Relaxed structures: Im-3m Ta(100) on C2/c BiVO4(010)

5 cells of Ta(100) on 2 of BiVO4(010), with [012] along [100]; the film is strained by −1.7% and −1.9% in the plane and +2.7% along its normal. The learned potential PET-MAD placed the film on the substrate, for up to three pairs of terminations. DFT then relaxed up to 6 Å on each side of the interface, with the rest of the substrate held and the rest of the film rigid, and the same atoms of each slab alone.

The interface (Bi16O64Ta35V16), relaxed in r2SCAN+rVV10:
131
Lattice="-5.1087 5.1177 0 -5.112 -5.1177 0 0 0 48" pbc="T T F"
O -7.814 1.825 7.139
O -2.704 1.825 7.139
O -4.989 -1.79 7.168
O -4.987 3.327 7.168
V -3.837 -2.558 8.094
Bi -6.379 -0.02 8.125
Bi -1.269 -0.02 8.125
V -3.836 2.559 8.094
O -4.661 -3.889 8.98
O -8.112 -1.245 8.992
O -3.001 -1.245 8.992
O -4.659 1.229 8.98
O -5.63 -1.258 9.938
O -7.146 1.259 9.937
O -2.035 1.259 9.937
O -5.629 3.86 9.938
V -6.392 -2.56 10.836
Bi -8.941 0.001 10.84
Bi -3.83 0.001 10.84
V -6.391 2.558 10.836
O -5.154 -3.247 11.777
O -7.625 -1.872 11.781
O -2.515 -1.872 11.781
O -5.153 1.871 11.777
O -5.111 -0.724 12.868
O -7.665 0.723 12.868
O -2.555 0.723 12.868
O -5.109 4.394 12.868
Bi -3.834 -2.559 13.789
V -6.388 0 13.784
V -1.278 0 13.784
Bi -3.832 2.559 13.789
O -5.676 -3.847 14.706
O -7.101 -1.271 14.706
O -1.991 -1.271 14.706
O -5.675 1.271 14.706
O -4.546 -1.271 15.774
O -8.23 1.271 15.774
O -3.12 1.271 15.774
O -4.544 3.847 15.774
Bi -6.389 -2.559 16.691
V -8.943 0 16.696
V -3.833 0 16.696
Bi -6.387 2.559 16.691
O -5.112 -4.394 17.612
O -7.666 -0.724 17.612
O -2.556 -0.723 17.612
O -5.11 0.723 17.612
O -5.111 -1.835 18.65
O -7.665 1.835 18.65
O -2.555 1.835 18.65
O -5.109 3.282 18.65
V -3.834 -2.559 19.567
Bi -6.388 0 19.572
Bi -1.278 0 19.572
V -3.832 2.559 19.567
O -4.547 -3.829 20.488
O -8.231 -1.288 20.488
O -3.12 -1.288 20.488
O -4.545 1.288 20.488
O -5.676 -1.288 21.556
O -7.1 1.288 21.556
O -1.99 1.288 21.556
O -5.674 3.829 21.556
V -6.389 -2.559 22.478
Bi -8.943 0 22.473
Bi -3.833 0 22.473
V -6.387 2.559 22.478
O -5.112 -3.282 23.394
O -7.666 -1.835 23.394
O -2.555 -1.835 23.394
O -5.11 1.835 23.394
O -2.595 0.746 24.335
O -5.045 4.365 24.361
O -5.145 -0.729 24.498
O -7.526 0.743 24.514
V -1.282 -0.006 25.236
Bi -3.836 2.539 25.227
V -6.347 0.008 25.448
Bi -3.883 -2.537 25.547
O -5.753 -3.889 26.163
O -2.001 -1.257 26.156
O -7.195 -1.198 26.441
O -5.629 1.188 26.526
O -4.634 -1.206 27.228
O -3.197 1.07 27.249
O -4.536 3.937 27.169
O -8.352 1.177 27.376
V -8.273 -0.433 27.758
V -4.509 0.351 27.911
Bi -1.444 -1.416 28.699
Bi -5.879 -3.207 29.182
O -6.329 0.163 29.234
O -3.48 -0.67 29.422
O -8.656 -0.796 29.506
O -4.34 1.605 29.5
Ta -7.054 -1.033 30.743
Ta -5.941 1.617 30.691
Ta -3.023 0.862 30.833
Ta -3.796 -2.064 30.86
Ta -9.905 -0.168 30.939
Ta -5.966 -3.17 32.528
Ta -1.807 -1.212 32.558
Ta -4.929 -0.145 32.648
Ta -7.997 0.905 32.625
Ta -3.908 2.915 32.654
Ta -3.911 -2.188 34.273
Ta -6.971 -1.162 34.296
Ta -10.051 -0.117 34.259
Ta -2.855 0.885 34.269
Ta -5.951 1.915 34.313
Ta -5.947 -3.193 35.98
Ta -1.858 -1.146 35.98
Ta -4.924 -0.122 35.98
Ta -7.99 0.901 35.98
Ta -3.901 2.948 35.98
Ta -3.905 -2.171 37.694
Ta -6.971 -1.147 37.694
Ta -10.037 -0.124 37.694
Ta -2.882 0.9 37.694
Ta -5.948 1.923 37.694
Ta -5.952 -3.195 39.388
Ta -1.863 -1.148 39.388
Ta -4.929 -0.124 39.388
Ta -7.995 0.899 39.388
Ta -3.906 2.946 39.388
Ta -3.909 -2.17 40.885
Ta -6.975 -1.147 40.885
Ta -10.041 -0.123 40.885
Ta -2.886 0.9 40.885
Ta -5.952 1.924 40.885

The strained slab of Im-3m Ta(100) alone (Ta35), relaxed in r2SCAN+rVV10:
35
Lattice="-5.1087 5.1177 0 -5.112 -5.1177 0 0 0 23.04" pbc="T T F"
Ta -3.889 -2.201 6.62
Ta -6.955 -1.178 6.62
Ta -10.021 -0.154 6.62
Ta -2.866 0.87 6.62
Ta -5.932 1.893 6.62
Ta -5.933 -3.224 8.101
Ta -1.844 -1.177 8.101
Ta -4.91 -0.154 8.101
Ta -7.976 0.87 8.101
Ta -3.887 2.917 8.101
Ta -3.887 -2.201 9.766
Ta -6.953 -1.177 9.766
Ta -10.019 -0.154 9.766
Ta -2.864 0.87 9.766
Ta -5.93 1.893 9.766
Ta -5.932 -3.224 11.518
Ta -1.843 -1.177 11.518
Ta -4.909 -0.154 11.518
Ta -7.974 0.87 11.518
Ta -3.885 2.917 11.518
Ta -3.89 -2.202 13.232
Ta -6.956 -1.179 13.232
Ta -10.021 -0.155 13.232
Ta -2.867 0.868 13.232
Ta -5.933 1.892 13.232
Ta -5.936 -3.227 14.925
Ta -1.847 -1.179 14.925
Ta -4.913 -0.156 14.925
Ta -7.979 0.867 14.925
Ta -3.89 2.915 14.925
Ta -3.893 -2.202 16.423
Ta -6.959 -1.178 16.423
Ta -10.025 -0.155 16.423
Ta -2.87 0.869 16.423
Ta -5.936 1.892 16.423

The interface (Bi16O64Ta35V16), relaxed in r2SCAN+rVV10:
131
Lattice="-5.1087 5.1177 0 -5.112 -5.1177 0 0 0 48" pbc="T T F"
O -4.595 -1.139 7.15
O -8.204 1.145 7.145
O -3.094 1.145 7.145
O -4.593 3.979 7.15
Bi -6.381 -2.555 8.121
V -8.945 0.001 8.087
V -3.835 0.001 8.087
Bi -6.38 2.562 8.121
O -5.147 -4.286 8.993
O -7.616 -0.827 8.973
O -2.506 -0.827 8.973
O -5.145 0.831 8.993
O -5.132 -1.796 9.926
O -7.636 1.801 9.932
O -2.525 1.801 9.932
O -5.131 3.321 9.926
V -3.833 -2.56 10.828
Bi -6.386 -0.001 10.83
Bi -1.275 -0.001 10.83
V -3.831 2.557 10.828
O -4.519 -3.791 11.774
O -8.263 -1.323 11.768
O -3.153 -1.323 11.768
O -4.517 1.327 11.774
O -5.676 -1.288 12.876
O -7.1 1.288 12.876
O -1.99 1.288 12.876
O -5.674 3.829 12.876
V -6.389 -2.559 13.798
Bi -8.943 0 13.793
Bi -3.833 0 13.793
V -6.387 2.559 13.798
O -5.112 -3.282 14.714
O -7.666 -1.835 14.714
O -2.555 -1.835 14.714
O -5.11 1.835 14.714
O -5.111 -0.724 15.752
O -7.665 0.723 15.752
O -2.555 0.723 15.752
O -5.109 4.394 15.752
Bi -3.834 -2.559 16.673
V -6.388 0 16.668
V -1.278 0 16.668
Bi -3.832 2.559 16.673
O -5.676 -3.847 17.59
O -7.101 -1.271 17.59
O -1.991 -1.271 17.59
O -5.675 1.271 17.59
O -4.546 -1.271 18.658
O -8.23 1.271 18.658
O -3.12 1.271 18.658
O -4.544 3.847 18.658
Bi -6.389 -2.559 19.575
V -8.943 0 19.58
V -3.833 0 19.58
Bi -6.387 2.559 19.575
O -5.112 -4.394 20.496
O -7.666 -0.724 20.496
O -2.556 -0.723 20.496
O -5.11 0.723 20.496
O -5.111 -1.835 21.535
O -7.665 1.835 21.535
O -2.555 1.835 21.535
O -5.109 3.282 21.535
V -3.834 -2.559 22.451
Bi -6.388 0 22.456
Bi -1.278 0 22.456
V -3.832 2.559 22.451
O -4.547 -3.829 23.372
O -8.231 -1.288 23.372
O -3.12 -1.288 23.372
O -4.545 1.288 23.372
O -5.648 3.875 24.329
O -7.137 1.216 24.357
O -5.651 -1.426 24.512
O -2.005 1.316 24.495
Bi -8.962 0.008 25.217
V -6.398 2.566 25.231
V -6.387 -2.601 25.447
Bi -3.816 0.054 25.545
O -2.544 -1.832 26.147
O -5.162 1.923 26.156
O -7.597 -1.745 26.434
O -5.204 -3.321 26.525
O -7.577 0.707 27.159
O -2.491 0.81 27.216
O -5.327 4.48 27.239
O -5.219 -0.591 27.368
V -6.829 -0.669 27.752
V -0.933 0.675 27.9
Bi -2.712 -2.388 28.689
O -6.247 -2.6 29.226
Bi -4.502 2.057 29.172
O -1.967 -0.349 29.409
O -4.808 -4.599 29.488
O -7.203 -0.278 29.497
Ta -4.797 -2.998 30.681
Ta -7.445 -1.879 30.733
Ta -3.359 -0.029 30.849
Ta -5.545 4.317 30.826
Ta -6.579 0.969 30.933
Ta -2.511 -2.019 32.548
Ta -4.465 2.144 32.518
Ta -5.506 -0.939 32.617
Ta -8.611 0.086 32.647
Ta -1.446 1.108 32.637
Ta -4.5 -2.986 34.304
Ta -7.572 -1.966 34.288
Ta -3.484 0.087 34.264
Ta -6.526 1.119 34.25
Ta -5.525 4.148 34.26
Ta -2.444 -1.969 35.971
Ta -5.51 -0.946 35.971
Ta -8.576 0.078 35.971
Ta -1.421 1.101 35.971
Ta -4.487 2.125 35.971
Ta -4.491 -2.994 37.685
Ta -7.557 -1.971 37.685
Ta -3.468 0.076 37.685
Ta -6.534 1.1 37.685
Ta -5.511 4.17 37.685
Ta -2.449 -1.972 39.378
Ta -5.515 -0.948 39.378
Ta -8.581 0.076 39.378
Ta -1.426 1.099 39.378
Ta -4.492 2.123 39.378
Ta -4.495 -2.994 40.876
Ta -7.56 -1.97 40.876
Ta -3.472 0.077 40.876
Ta -6.537 1.1 40.876
Ta -5.514 4.171 40.876
